Relaxed structures from a DFT study of an adlayer of CH2CHCH2 on Si-terminated IrSi(011) (axes b < a < c)

They can include metastable forms and reference structures, such as a clean host or a free molecule. Learned potentials proposed many of the starting structures, and made any amorphous part.

A slab (C3H5Ir48Si48), relaxed in rev-vdW-DF2 with the first 48 atoms held:
104
Lattice="13.176 0 0 -5.5698 11.9409 0 0 0 25" pbc="T T F"
Si 6.923 2.416 6
Si -0.296 2.818 6
Si 2.237 5.401 6
Si 8.194 5.803 6
Si -2.449 8.386 6
Si 3.507 8.788 6
Si 6.04 11.371 6
Si -1.179 11.774 6
Ir 0.398 0.6 6.788
Ir 4.62 2.107 6.788
Ir 8.888 3.585 6.788
Ir -0.066 5.092 6.788
Ir 4.201 6.571 6.788
Ir 8.423 8.078 6.788
Ir -0.485 9.556 6.788
Ir 3.737 11.063 6.788
Ir 6.696 0.194 7.05
Ir 10.963 1.672 7.05
Ir 2.009 3.179 7.05
Ir 6.277 4.657 7.05
Ir -2.677 6.164 7.05
Ir 1.59 7.643 7.05
Ir 5.812 9.15 7.05
Ir -3.096 10.628 7.05
Si 2.703 0.961 7.837
Si 8.66 1.364 7.837
Si 11.193 3.947 7.837
Si 3.973 4.349 7.837
Si 6.506 6.932 7.837
Si -0.713 7.334 7.837
Si 1.82 9.917 7.837
Si 7.777 10.319 7.837
Si 12.434 0.724 8.916
Si 5.215 1.126 8.916
Si 7.747 3.709 8.916
Si 0.528 4.111 8.916
Si 3.061 6.694 8.916
Si 9.018 7.096 8.916
Si -1.625 9.68 8.916
Si 4.331 10.082 8.916
Ir 10.131 0.415 9.704
Ir 1.222 1.894 9.704
Ir 5.444 3.401 9.704
Ir 9.712 4.879 9.704
Ir 0.758 6.386 9.704
Ir 5.025 7.864 9.704
Ir -3.929 9.371 9.704
Ir 0.339 10.849 9.704
Ir 7.522 1.506 9.935
Ir -1.37 2.975 9.9
Ir 2.836 4.486 9.911
Ir 7.114 5.958 9.907
Ir -1.852 7.467 9.909
Ir 2.425 8.937 9.901
Ir 6.637 10.459 9.905
Ir -2.255 11.931 9.905
Si 3.509 2.267 10.733
Si 9.536 2.64 10.706
Si 4.821 5.63 10.736
Si 7.318 8.237 10.733
Si 0.135 8.621 10.731
Si 2.613 11.234 10.726
Si -4.558 11.608 10.724
Si -1.176 5.254 10.751
Si 0.101 2.132 11.88
Si 6.117 2.479 11.859
Si 8.6 5.119 11.884
Si 1.443 5.458 11.887
Si 3.898 8.074 11.871
Si -3.236 8.436 11.879
Si -0.731 11.051 11.919
Si 5.213 11.453 11.91
Ir 5.951 9.226 12.55
Ir -3.081 10.787 12.544
Ir 6.831 0.286 12.624
Ir 10.971 1.83 12.56
Ir 2.158 3.248 12.588
Ir 6.292 4.815 12.578
Ir -2.531 6.229 12.605
Ir 1.588 7.793 12.554
Ir 8.361 2.841 12.699
Ir 3.287 10.255 12.708
Ir 4.188 1.323 12.789
Ir -0.494 4.314 12.805
Ir 3.688 5.845 12.798
Ir 7.993 7.305 12.802
Ir -1.006 8.825 12.759
Ir 7.478 11.817 12.784
Si 1.851 1.028 13.4
Si 4.409 3.606 13.406
Si 10.328 3.99 13.408
Si -0.273 6.599 13.423
Si 5.663 7.012 13.4
Si 8.211 9.59 13.389
Si 9.108 0.6 13.581
Si 1.005 9.957 13.601
C 6.905 0.236 14.88
H 6.201 1.04 15.133
C 8.338 0.568 15.317
C 0.836 10.793 15.295
H -0.235 10.809 15.557
H 8.407 1.564 15.782
H 3.197 11.761 16.001
H 1.401 10.341 16.124

A slab (C3H5Ir48Si48), relaxed in rev-vdW-DF2 with the first 48 atoms held:
104
Lattice="13.176 0 0 -5.5698 11.9409 0 0 0 25" pbc="T T F"
Si 6.923 2.416 6
Si -0.296 2.818 6
Si 2.237 5.401 6
Si 8.194 5.803 6
Si -2.449 8.386 6
Si 3.507 8.788 6
Si 6.04 11.371 6
Si -1.179 11.774 6
Ir 0.398 0.6 6.788
Ir 4.62 2.107 6.788
Ir 8.888 3.585 6.788
Ir -0.066 5.092 6.788
Ir 4.201 6.571 6.788
Ir 8.423 8.078 6.788
Ir -0.485 9.556 6.788
Ir 3.737 11.063 6.788
Ir 6.696 0.194 7.05
Ir 10.963 1.672 7.05
Ir 2.009 3.179 7.05
Ir 6.277 4.657 7.05
Ir -2.677 6.164 7.05
Ir 1.59 7.643 7.05
Ir 5.812 9.15 7.05
Ir -3.096 10.628 7.05
Si 2.703 0.961 7.837
Si 8.66 1.364 7.837
Si 11.193 3.947 7.837
Si 3.973 4.349 7.837
Si 6.506 6.932 7.837
Si -0.713 7.334 7.837
Si 1.82 9.917 7.837
Si 7.777 10.319 7.837
Si 12.434 0.724 8.916
Si 5.215 1.126 8.916
Si 7.747 3.709 8.916
Si 0.528 4.111 8.916
Si 3.061 6.694 8.916
Si 9.018 7.096 8.916
Si -1.625 9.68 8.916
Si 4.331 10.082 8.916
Ir 10.131 0.415 9.704
Ir 1.222 1.894 9.704
Ir 5.444 3.401 9.704
Ir 9.712 4.879 9.704
Ir 0.758 6.386 9.704
Ir 5.025 7.864 9.704
Ir -3.929 9.371 9.704
Ir 0.339 10.849 9.704
Ir 7.524 1.506 9.901
Ir -1.382 2.973 9.91
Ir 2.832 4.486 9.905
Ir 7.109 5.955 9.912
Ir -1.838 7.499 9.948
Ir 2.441 8.945 9.881
Ir 6.635 10.458 9.907
Ir -2.259 11.924 9.905
Si 3.512 2.266 10.72
Si 9.504 2.641 10.749
Si -1.159 5.244 10.733
Si 4.813 5.629 10.728
Si 7.295 8.24 10.727
Si 0.175 8.616 10.695
Si 2.628 11.226 10.715
Si -4.563 11.609 10.728
Si 0.074 2.118 11.885
Si 6.122 2.464 11.875
Si 8.55 5.078 11.884
Si 1.39 5.459 11.918
Si 3.888 8.069 11.863
Si -3.327 8.401 11.853
Si -0.775 11.006 11.924
Si 5.231 11.435 11.887
Ir 6.824 0.234 12.52
Ir -2.569 6.175 12.493
Ir 1.561 7.8 12.479
Ir -3.118 10.76 12.544
Ir 10.949 1.825 12.598
Ir 2.143 3.236 12.553
Ir 6.255 4.801 12.586
Ir 5.931 9.213 12.571
Ir -1.122 8.716 12.695
Ir 3.282 10.248 12.749
Ir 4.181 1.291 12.765
Ir 8.343 2.842 12.799
Ir -0.511 4.311 12.798
Ir 3.647 5.83 12.771
Ir 7.952 7.279 12.786
Ir 7.467 11.811 12.788
Si 9.051 0.586 13.405
Si 1.849 1.02 13.383
Si 4.384 3.579 13.4
Si 10.322 4.017 13.433
Si 5.616 6.996 13.41
Si 8.176 9.568 13.406
Si 0.996 9.912 13.538
Si -0.287 6.595 13.597
C -0.842 8.78 14.945
H -1.876 9.09 15.147
C -0.534 7.348 15.344
C 0.202 9.819 15.267
H -0.242 10.804 15.484
H -1.402 6.861 15.814
H 0.351 7.254 15.991
H 0.894 9.535 16.074

A slab (C6H10Ir48Si48), relaxed in rev-vdW-DF2 with the first 48 atoms held:
112
Lattice="13.176 0 0 -5.5698 11.9409 0 0 0 25" pbc="T T F"
Si 6.923 2.416 6
Si -0.296 2.818 6
Si 2.237 5.401 6
Si 8.194 5.803 6
Si -2.449 8.386 6
Si 3.507 8.788 6
Si 6.04 11.371 6
Si -1.179 11.774 6
Ir 0.398 0.6 6.788
Ir 4.62 2.107 6.788
Ir 8.888 3.585 6.788
Ir -0.066 5.092 6.788
Ir 4.201 6.571 6.788
Ir 8.423 8.078 6.788
Ir -0.485 9.556 6.788
Ir 3.737 11.063 6.788
Ir 6.696 0.194 7.05
Ir 10.963 1.672 7.05
Ir 2.009 3.179 7.05
Ir 6.277 4.657 7.05
Ir -2.677 6.164 7.05
Ir 1.59 7.643 7.05
Ir 5.812 9.15 7.05
Ir -3.096 10.628 7.05
Si 2.703 0.961 7.837
Si 8.66 1.364 7.837
Si 11.193 3.947 7.837
Si 3.973 4.349 7.837
Si 6.506 6.932 7.837
Si -0.713 7.334 7.837
Si 1.82 9.917 7.837
Si 7.777 10.319 7.837
Si 12.434 0.724 8.916
Si 5.215 1.126 8.916
Si 7.747 3.709 8.916
Si 0.528 4.111 8.916
Si 3.061 6.694 8.916
Si 9.018 7.096 8.916
Si -1.625 9.68 8.916
Si 4.331 10.082 8.916
Ir 10.131 0.415 9.704
Ir 1.222 1.894 9.704
Ir 5.444 3.401 9.704
Ir 9.712 4.879 9.704
Ir 0.758 6.386 9.704
Ir 5.025 7.864 9.704
Ir -3.929 9.371 9.704
Ir 0.339 10.849 9.704
Ir 7.519 1.496 9.93
Ir -1.374 2.964 9.892
Ir 2.833 4.487 9.905
Ir 7.118 5.956 9.904
Ir -1.854 7.467 9.93
Ir 2.429 8.934 9.892
Ir 6.636 10.457 9.905
Ir -2.255 11.927 9.903
Si 3.511 2.263 10.717
Si 9.535 2.636 10.704
Si -1.189 5.257 10.729
Si 4.818 5.63 10.718
Si 7.314 8.234 10.717
Si 0.162 8.607 10.703
Si 2.614 11.228 10.729
Si -4.555 11.6 10.718
Si 0.074 2.085 11.867
Si 6.114 2.448 11.854
Si 8.63 5.064 11.916
Si 1.394 5.455 11.913
Si 3.878 8.055 11.867
Si -3.259 8.419 11.854
Si -0.743 11.035 11.916
Si 5.197 11.425 11.914
Ir 10.944 1.797 12.543
Ir 2.13 3.228 12.541
Ir 6.285 4.789 12.54
Ir 1.571 7.768 12.543
Ir 5.933 9.199 12.541
Ir -3.087 10.76 12.54
Ir 6.808 0.257 12.623
Ir -2.565 6.228 12.622
Ir 8.354 2.811 12.682
Ir -0.535 4.265 12.712
Ir -1.019 8.781 12.681
Ir 3.268 10.236 12.712
Ir 4.168 1.307 12.778
Ir 3.665 5.815 12.776
Ir 7.971 7.278 12.778
Ir 7.468 11.785 12.776
Si 1.836 1.01 13.385
Si 4.393 3.587 13.378
Si 5.639 6.98 13.385
Si 8.196 9.558 13.378
Si 9.1 0.579 13.59
Si 10.347 3.934 13.595
Si -0.272 6.55 13.589
Si 0.974 9.904 13.594
C 6.858 0.208 14.864
C -2.514 6.179 14.863
H 6.14 0.996 15.124
H -3.233 6.967 15.124
C 8.283 0.57 15.308
C 10.18 4.788 15.283
C -1.089 6.542 15.308
C 0.806 10.757 15.283
H 9.114 4.798 15.563
H -0.26 10.768 15.562
H 8.328 1.576 15.755
H -1.045 7.549 15.753
H -0.657 5.818 16.016
H 3.145 11.786 16.016
H 10.762 4.343 16.105
H 1.387 10.312 16.105

A slab (C6H10Ir48Si48), relaxed in rev-vdW-DF2 with the first 48 atoms held:
112
Lattice="13.176 0 0 -5.5698 11.9409 0 0 0 25" pbc="T T F"
Si 6.923 2.416 6
Si -0.296 2.818 6
Si 2.237 5.401 6
Si 8.194 5.803 6
Si -2.449 8.386 6
Si 3.507 8.788 6
Si 6.04 11.371 6
Si -1.179 11.774 6
Ir 0.398 0.6 6.788
Ir 4.62 2.107 6.788
Ir 8.888 3.585 6.788
Ir -0.066 5.092 6.788
Ir 4.201 6.571 6.788
Ir 8.423 8.078 6.788
Ir -0.485 9.556 6.788
Ir 3.737 11.063 6.788
Ir 6.696 0.194 7.05
Ir 10.963 1.672 7.05
Ir 2.009 3.179 7.05
Ir 6.277 4.657 7.05
Ir -2.677 6.164 7.05
Ir 1.59 7.643 7.05
Ir 5.812 9.15 7.05
Ir -3.096 10.628 7.05
Si 2.703 0.961 7.837
Si 8.66 1.364 7.837
Si 11.193 3.947 7.837
Si 3.973 4.349 7.837
Si 6.506 6.932 7.837
Si -0.713 7.334 7.837
Si 1.82 9.917 7.837
Si 7.777 10.319 7.837
Si 12.434 0.724 8.916
Si 5.215 1.126 8.916
Si 7.747 3.709 8.916
Si 0.528 4.111 8.916
Si 3.061 6.694 8.916
Si 9.018 7.096 8.916
Si -1.625 9.68 8.916
Si 4.331 10.082 8.916
Ir 10.131 0.415 9.704
Ir 1.222 1.894 9.704
Ir 5.444 3.401 9.704
Ir 9.712 4.879 9.704
Ir 0.758 6.386 9.704
Ir 5.025 7.864 9.704
Ir -3.929 9.371 9.704
Ir 0.339 10.849 9.704
Ir 7.518 1.501 9.935
Ir -1.37 2.969 9.895
Ir 2.831 4.478 9.908
Ir 7.111 5.946 9.897
Ir -1.857 7.466 9.903
Ir 2.428 8.933 9.893
Ir 6.633 10.459 9.93
Ir -2.25 11.928 9.893
Si 3.506 2.261 10.733
Si 9.536 2.634 10.693
Si -1.176 5.246 10.733
Si 4.824 5.627 10.719
Si 7.301 8.243 10.711
Si 0.133 8.619 10.708
Si 2.612 11.226 10.709
Si -4.528 11.595 10.681
Si 0.087 2.101 11.88
Si 6.089 2.433 11.863
Si 8.569 5.056 11.874
Si 1.422 5.405 11.882
Si 3.928 8.006 11.907
Si -3.298 8.416 11.909
Si -0.756 11.015 11.915
Si 5.178 11.413 11.885
Ir 10.955 1.789 12.539
Ir 6.257 4.764 12.537
Ir 1.575 7.752 12.508
Ir -3.103 10.743 12.511
Ir 6.811 0.24 12.61
Ir 2.136 3.198 12.588
Ir -2.564 6.192 12.55
Ir 5.914 9.205 12.58
Ir 8.342 2.792 12.68
Ir 3.661 5.787 12.739
Ir 7.944 7.236 12.692
Ir -1.036 8.777 12.727
Ir 3.258 10.209 12.68
Ir 7.45 11.755 12.665
Ir 4.164 1.281 12.776
Ir -0.522 4.282 12.79
Si 1.81 0.953 13.389
Si 4.393 3.566 13.415
Si 10.305 3.951 13.391
Si -0.296 6.567 13.393
Si 9.085 0.553 13.564
Si 5.667 6.934 13.581
Si 8.198 9.528 13.553
Si 0.975 9.903 13.577
C 5.98 9.179 14.838
C 6.887 0.181 14.864
H 6.184 0.983 15.125
H 5.281 9.989 15.082
C 8.322 0.514 15.303
C 5.469 7.801 15.259
C 7.413 9.506 15.283
C 0.82 10.735 15.275
H 4.392 7.822 15.491
H -0.249 10.751 15.545
H 8.388 1.51 15.771
H 7.482 10.501 15.752
H 7.834 8.754 15.966
H 3.178 11.707 15.99
H 6.011 7.361 16.11
H 1.389 10.28 16.1

A slab (C6H10Ir48Si48), relaxed in rev-vdW-DF2 with the first 48 atoms held:
112
Lattice="13.176 0 0 -5.5698 11.9409 0 0 0 25" pbc="T T F"
Si 6.923 2.416 6
Si -0.296 2.818 6
Si 2.237 5.401 6
Si 8.194 5.803 6
Si -2.449 8.386 6
Si 3.507 8.788 6
Si 6.04 11.371 6
Si -1.179 11.774 6
Ir 0.398 0.6 6.788
Ir 4.62 2.107 6.788
Ir 8.888 3.585 6.788
Ir -0.066 5.092 6.788
Ir 4.201 6.571 6.788
Ir 8.423 8.078 6.788
Ir -0.485 9.556 6.788
Ir 3.737 11.063 6.788
Ir 6.696 0.194 7.05
Ir 10.963 1.672 7.05
Ir 2.009 3.179 7.05
Ir 6.277 4.657 7.05
Ir -2.677 6.164 7.05
Ir 1.59 7.643 7.05
Ir 5.812 9.15 7.05
Ir -3.096 10.628 7.05
Si 2.703 0.961 7.837
Si 8.66 1.364 7.837
Si 11.193 3.947 7.837
Si 3.973 4.349 7.837
Si 6.506 6.932 7.837
Si -0.713 7.334 7.837
Si 1.82 9.917 7.837
Si 7.777 10.319 7.837
Si 12.434 0.724 8.916
Si 5.215 1.126 8.916
Si 7.747 3.709 8.916
Si 0.528 4.111 8.916
Si 3.061 6.694 8.916
Si 9.018 7.096 8.916
Si -1.625 9.68 8.916
Si 4.331 10.082 8.916
Ir 10.131 0.415 9.704
Ir 1.222 1.894 9.704
Ir 5.444 3.401 9.704
Ir 9.712 4.879 9.704
Ir 0.758 6.386 9.704
Ir 5.025 7.864 9.704
Ir -3.929 9.371 9.704
Ir 0.339 10.849 9.704
Ir 7.515 1.505 9.933
Ir -1.373 2.971 9.898
Ir 2.825 4.477 9.899
Ir 7.116 5.954 9.932
Ir -1.858 7.464 9.904
Ir 2.425 8.932 9.894
Ir 6.631 10.461 9.893
Ir -2.259 11.924 9.903
Si 3.509 2.267 10.715
Si 9.528 2.636 10.689
Si -1.185 5.25 10.737
Si 4.831 5.618 10.71
Si 7.295 8.259 10.687
Si 0.13 8.618 10.711
Si 2.612 11.23 10.708
Si -4.56 11.601 10.725
Si 0.07 2.087 11.882
Si 6.047 2.473 11.895
Si 8.58 5.066 11.861
Si 1.399 5.403 11.872
Si 3.904 8.013 11.899
Si -3.26 8.411 11.879
Si -0.765 11.01 11.915
Si 5.195 11.415 11.907
Ir 10.938 1.792 12.54
Ir 2.128 3.193 12.54
Ir 1.571 7.745 12.505
Ir 5.923 9.187 12.516
Ir -3.111 10.746 12.548
Ir 6.802 0.251 12.591
Ir 6.286 4.776 12.601
Ir -2.563 6.194 12.581
Ir 4.152 1.277 12.733
Ir 8.33 2.796 12.675
Ir 3.643 5.771 12.687
Ir 7.947 7.251 12.679
Ir -1.025 8.78 12.738
Ir 3.263 10.211 12.679
Ir -0.531 4.278 12.786
Ir 7.455 11.778 12.774
Si 1.825 0.997 13.406
Si 10.294 3.949 13.399
Si -0.298 6.561 13.403
Si 8.162 9.52 13.376
Si 9.079 0.552 13.564
Si 4.336 3.575 13.585
Si 5.605 6.977 13.557
Si 0.988 9.91 13.567
C 6.866 0.18 14.851
C 6.212 4.834 14.856
H 6.136 0.954 15.113
H 7.231 4.517 15.113
C 8.289 0.552 15.291
C 5.147 3.822 15.283
C 5.933 6.28 15.291
C 0.837 10.724 15.269
H 5.599 2.875 15.618
H -0.225 10.716 15.563
H 8.335 1.567 15.72
H 6.826 6.758 15.724
H 5.096 6.366 16.002
H 3.151 11.78 16.009
H 4.478 4.187 16.077
H 1.438 10.278 16.076

A slab (C6H10Ir48Si48), relaxed in rev-vdW-DF2 with the first 48 atoms held:
112
Lattice="13.176 0 0 -5.5698 11.9409 0 0 0 25" pbc="T T F"
Si 6.923 2.416 6
Si -0.296 2.818 6
Si 2.237 5.401 6
Si 8.194 5.803 6
Si -2.449 8.386 6
Si 3.507 8.788 6
Si 6.04 11.371 6
Si -1.179 11.774 6
Ir 0.398 0.6 6.788
Ir 4.62 2.107 6.788
Ir 8.888 3.585 6.788
Ir -0.066 5.092 6.788
Ir 4.201 6.571 6.788
Ir 8.423 8.078 6.788
Ir -0.485 9.556 6.788
Ir 3.737 11.063 6.788
Ir 6.696 0.194 7.05
Ir 10.963 1.672 7.05
Ir 2.009 3.179 7.05
Ir 6.277 4.657 7.05
Ir -2.677 6.164 7.05
Ir 1.59 7.643 7.05
Ir 5.812 9.15 7.05
Ir -3.096 10.628 7.05
Si 2.703 0.961 7.837
Si 8.66 1.364 7.837
Si 11.193 3.947 7.837
Si 3.973 4.349 7.837
Si 6.506 6.932 7.837
Si -0.713 7.334 7.837
Si 1.82 9.917 7.837
Si 7.777 10.319 7.837
Si 12.434 0.724 8.916
Si 5.215 1.126 8.916
Si 7.747 3.709 8.916
Si 0.528 4.111 8.916
Si 3.061 6.694 8.916
Si 9.018 7.096 8.916
Si -1.625 9.68 8.916
Si 4.331 10.082 8.916
Ir 10.131 0.415 9.704
Ir 1.222 1.894 9.704
Ir 5.444 3.401 9.704
Ir 9.712 4.879 9.704
Ir 0.758 6.386 9.704
Ir 5.025 7.864 9.704
Ir -3.929 9.371 9.704
Ir 0.339 10.849 9.704
Ir 7.518 1.502 9.895
Ir -1.377 2.969 9.901
Ir 2.827 4.484 9.93
Ir 7.115 5.953 9.899
Ir -1.844 7.491 9.944
Ir 2.439 8.938 9.877
Ir 6.631 10.45 9.905
Ir -2.262 11.912 9.893
Si 3.496 2.269 10.705
Si 9.499 2.64 10.725
Si -1.163 5.238 10.716
Si 4.838 5.621 10.683
Si 7.293 8.234 10.728
Si 0.17 8.611 10.684
Si 2.627 11.219 10.701
Si -4.557 11.607 10.711
Si 0.111 2.051 11.918
Si 6.067 2.439 11.905
Si 8.532 5.048 11.88
Si 1.36 5.424 11.893
Si 3.878 8.042 11.865
Si -3.345 8.36 11.854
Si -0.799 10.951 11.917
Si 5.215 11.385 11.883
Ir 6.798 0.202 12.483
Ir 10.939 1.787 12.543
Ir 6.233 4.761 12.533
Ir -2.585 6.134 12.481
Ir 1.55 7.763 12.458
Ir -3.143 10.713 12.506
Ir 2.113 3.22 12.59
Ir 5.913 9.168 12.572
Ir 4.14 1.227 12.668
Ir 3.624 5.773 12.66
Ir -1.133 8.67 12.684
Ir 3.26 10.219 12.738
Ir 7.447 11.758 12.73
Ir 8.32 2.801 12.77
Ir -0.535 4.266 12.767
Ir 7.933 7.243 12.775
Si 9.034 0.558 13.376
Si 10.299 3.97 13.417
Si 5.582 6.922 13.398
Si 8.167 9.533 13.409
Si 0.979 9.879 13.523
Si 1.864 0.941 13.566
Si 4.385 3.519 13.559
Si -0.305 6.549 13.583
C 2.176 3.165 14.849
C -0.853 8.732 14.925
H 1.465 3.961 15.104
H -1.89 9.026 15.139
C 0.177 9.787 15.249
C 1.689 1.776 15.26
C 3.606 3.507 15.29
C -0.525 7.303 15.331
H 0.619 1.781 15.524
H -0.281 10.767 15.454
H 3.671 4.51 15.74
H -1.38 6.813 15.824
H 4.032 2.77 15.987
H 0.371 7.224 15.965
H 2.26 1.329 16.09
H 0.867 9.52 16.064

A slab (C12H20Ir48Si48), relaxed in rev-vdW-DF2 with the first 48 atoms held:
128
Lattice="13.176 0 0 -5.5698 11.9409 0 0 0 25" pbc="T T F"
Si 6.923 2.416 6
Si -0.296 2.818 6
Si 2.237 5.401 6
Si 8.194 5.803 6
Si -2.449 8.386 6
Si 3.507 8.788 6
Si 6.04 11.371 6
Si -1.179 11.774 6
Ir 0.398 0.6 6.788
Ir 4.62 2.107 6.788
Ir 8.888 3.585 6.788
Ir -0.066 5.092 6.788
Ir 4.201 6.571 6.788
Ir 8.423 8.078 6.788
Ir -0.485 9.556 6.788
Ir 3.737 11.063 6.788
Ir 6.696 0.194 7.05
Ir 10.963 1.672 7.05
Ir 2.009 3.179 7.05
Ir 6.277 4.657 7.05
Ir -2.677 6.164 7.05
Ir 1.59 7.643 7.05
Ir 5.812 9.15 7.05
Ir -3.096 10.628 7.05
Si 2.703 0.961 7.837
Si 8.66 1.364 7.837
Si 11.193 3.947 7.837
Si 3.973 4.349 7.837
Si 6.506 6.932 7.837
Si -0.713 7.334 7.837
Si 1.82 9.917 7.837
Si 7.777 10.319 7.837
Si 12.434 0.724 8.916
Si 5.215 1.126 8.916
Si 7.747 3.709 8.916
Si 0.528 4.111 8.916
Si 3.061 6.694 8.916
Si 9.018 7.096 8.916
Si -1.625 9.68 8.916
Si 4.331 10.082 8.916
Ir 10.131 0.415 9.704
Ir 1.222 1.894 9.704
Ir 5.444 3.401 9.704
Ir 9.712 4.879 9.704
Ir 0.758 6.386 9.704
Ir 5.025 7.864 9.704
Ir -3.929 9.371 9.704
Ir 0.339 10.849 9.704
Ir 7.513 1.494 9.922
Ir -1.371 2.955 9.884
Ir 2.826 4.479 9.922
Ir 7.119 5.94 9.884
Ir -1.86 7.464 9.922
Ir 2.432 8.926 9.884
Ir 6.629 10.449 9.922
Ir -2.254 11.911 9.884
Si 3.494 2.265 10.699
Si 9.533 2.63 10.678
Si -1.193 5.25 10.699
Si 4.847 5.615 10.678
Si 7.297 8.235 10.699
Si 0.16 8.601 10.678
Si 2.61 11.221 10.699
Si -4.526 11.586 10.678
Si 0.1 2.01 11.905
Si 6.042 2.414 11.886
Si 8.589 4.995 11.905
Si 1.356 5.399 11.886
Si 3.903 7.98 11.905
Si -3.331 8.385 11.886
Si -0.784 10.966 11.905
Si 5.159 11.37 11.886
Ir 10.933 1.743 12.499
Ir 6.247 4.728 12.499
Ir 1.56 7.714 12.499
Ir -3.126 10.699 12.499
Ir 6.768 0.205 12.566
Ir 8.317 2.743 12.643
Ir 2.081 3.191 12.567
Ir 3.631 5.729 12.642
Ir -2.605 6.176 12.566
Ir -1.056 8.714 12.643
Ir 5.885 9.161 12.567
Ir 7.434 11.699 12.642
Ir 4.112 1.229 12.671
Ir -0.576 4.213 12.669
Ir 7.915 7.199 12.671
Ir 3.228 10.183 12.669
Si 9.064 0.529 13.548
Si 4.376 3.515 13.55
Si -0.309 6.5 13.548
Si 8.179 9.485 13.55
Si 1.82 0.89 13.554
Si 10.309 3.874 13.554
Si 5.623 6.86 13.554
Si 0.936 9.845 13.554
C 6.818 0.166 14.809
C 2.127 3.153 14.809
C -2.555 6.137 14.809
C 5.93 9.123 14.809
H 6.113 0.967 15.071
H 1.411 3.942 15.075
H 9.917 6.938 15.071
H 5.214 9.912 15.075
C 1.641 1.763 15.234
C 10.116 4.753 15.23
C 5.444 7.733 15.234
C 0.743 10.724 15.23
C 8.248 0.506 15.267
C 3.553 3.513 15.266
C -1.125 6.476 15.267
C 7.356 9.483 15.266
H 0.571 1.775 15.5
H 9.041 4.777 15.475
H 4.374 7.745 15.5
H -0.332 10.748 15.475
H 8.3 1.501 15.74
H 3.595 4.52 15.712
H -1.073 7.47 15.74
H 7.398 10.491 15.712
H 3.97 2.789 15.984
H -0.708 5.729 15.962
H 7.773 8.759 15.984
H 3.095 11.7 15.962
H 2.211 1.327 16.07
H 10.665 4.314 16.078
H 6.015 7.297 16.07
H 1.293 10.285 16.078

A slab (C12H20Ir48Si48), relaxed in rev-vdW-DF2 with the first 48 atoms held:
128
Lattice="13.176 0 0 -5.5698 11.9409 0 0 0 25" pbc="T T F"
Si 6.923 2.416 6
Si -0.296 2.818 6
Si 2.237 5.401 6
Si 8.194 5.803 6
Si -2.449 8.386 6
Si 3.507 8.788 6
Si 6.04 11.371 6
Si -1.179 11.774 6
Ir 0.398 0.6 6.788
Ir 4.62 2.107 6.788
Ir 8.888 3.585 6.788
Ir -0.066 5.092 6.788
Ir 4.201 6.571 6.788
Ir 8.423 8.078 6.788
Ir -0.485 9.556 6.788
Ir 3.737 11.063 6.788
Ir 6.696 0.194 7.05
Ir 10.963 1.672 7.05
Ir 2.009 3.179 7.05
Ir 6.277 4.657 7.05
Ir -2.677 6.164 7.05
Ir 1.59 7.643 7.05
Ir 5.812 9.15 7.05
Ir -3.096 10.628 7.05
Si 2.703 0.961 7.837
Si 8.66 1.364 7.837
Si 11.193 3.947 7.837
Si 3.973 4.349 7.837
Si 6.506 6.932 7.837
Si -0.713 7.334 7.837
Si 1.82 9.917 7.837
Si 7.777 10.319 7.837
Si 12.434 0.724 8.916
Si 5.215 1.126 8.916
Si 7.747 3.709 8.916
Si 0.528 4.111 8.916
Si 3.061 6.694 8.916
Si 9.018 7.096 8.916
Si -1.625 9.68 8.916
Si 4.331 10.082 8.916
Ir 10.131 0.415 9.704
Ir 1.222 1.894 9.704
Ir 5.444 3.401 9.704
Ir 9.712 4.879 9.704
Ir 0.758 6.386 9.704
Ir 5.025 7.864 9.704
Ir -3.929 9.371 9.704
Ir 0.339 10.849 9.704
Ir 7.509 1.497 9.924
Ir -1.377 2.956 9.884
Ir 2.819 4.48 9.884
Ir 7.113 5.945 9.925
Ir -1.864 7.467 9.925
Ir 2.427 8.926 9.884
Ir 6.622 10.45 9.884
Ir -2.26 11.916 9.925
Si 3.489 2.282 10.672
Si 9.525 2.633 10.673
Si -1.196 5.254 10.701
Si 4.825 5.615 10.701
Si 7.292 8.253 10.672
Si 0.152 8.604 10.673
Si 2.607 11.224 10.701
Si -4.548 11.585 10.701
Si 0.067 2.008 11.897
Si 6.034 2.444 11.889
Si 8.594 5.009 11.889
Si 1.349 5.388 11.897
Si 3.871 7.979 11.897
Si -3.339 8.414 11.889
Si -0.779 10.979 11.889
Si 5.153 11.359 11.897
Ir 10.916 1.739 12.487
Ir 2.088 3.164 12.486
Ir 1.543 7.709 12.488
Ir 5.891 9.135 12.486
Ir 6.765 0.221 12.576
Ir 4.106 1.242 12.643
Ir 8.321 2.753 12.643
Ir 6.271 4.731 12.577
Ir -2.608 6.191 12.576
Ir 7.909 7.213 12.643
Ir -1.052 8.724 12.643
Ir -3.102 10.701 12.577
Ir -0.579 4.211 12.671
Ir 3.618 5.734 12.672
Ir 3.224 10.181 12.671
Ir 7.422 11.705 12.672
Si 9.064 0.524 13.549
Si -0.309 6.495 13.55
Si 1.772 0.973 13.55
Si 4.28 3.517 13.55
Si 10.309 3.875 13.551
Si 5.575 6.943 13.55
Si 8.084 9.488 13.55
Si 0.936 9.845 13.551
C 6.819 0.155 14.818
C 6.186 4.75 14.819
C -2.554 6.126 14.818
C -3.187 10.721 14.819
H 6.073 0.91 15.095
H 7.182 4.385 15.096
H 9.876 6.881 15.095
H -2.19 10.355 15.095
C 5.083 3.776 15.25
C 10.195 4.717 15.248
C -4.29 9.746 15.25
C 0.822 10.687 15.248
C 2.163 0.235 15.262
C 8.234 0.561 15.262
C 5.965 6.206 15.262
C -1.139 6.531 15.262
H 5.502 2.83 15.63
H 9.156 4.704 15.615
H -3.871 8.801 15.631
H -0.217 10.674 15.615
H 3.09 0.689 15.653
H 8.259 1.587 15.665
H 6.892 6.659 15.653
H -1.113 7.558 15.665
H 1.37 0.344 16.018
H 4.407 4.187 16.016
H 10.841 4.278 16.025
H -0.706 5.847 16.01
H 5.171 6.314 16.018
H 1.469 10.248 16.024
H 8.209 10.159 16.015
H 3.097 11.818 16.01
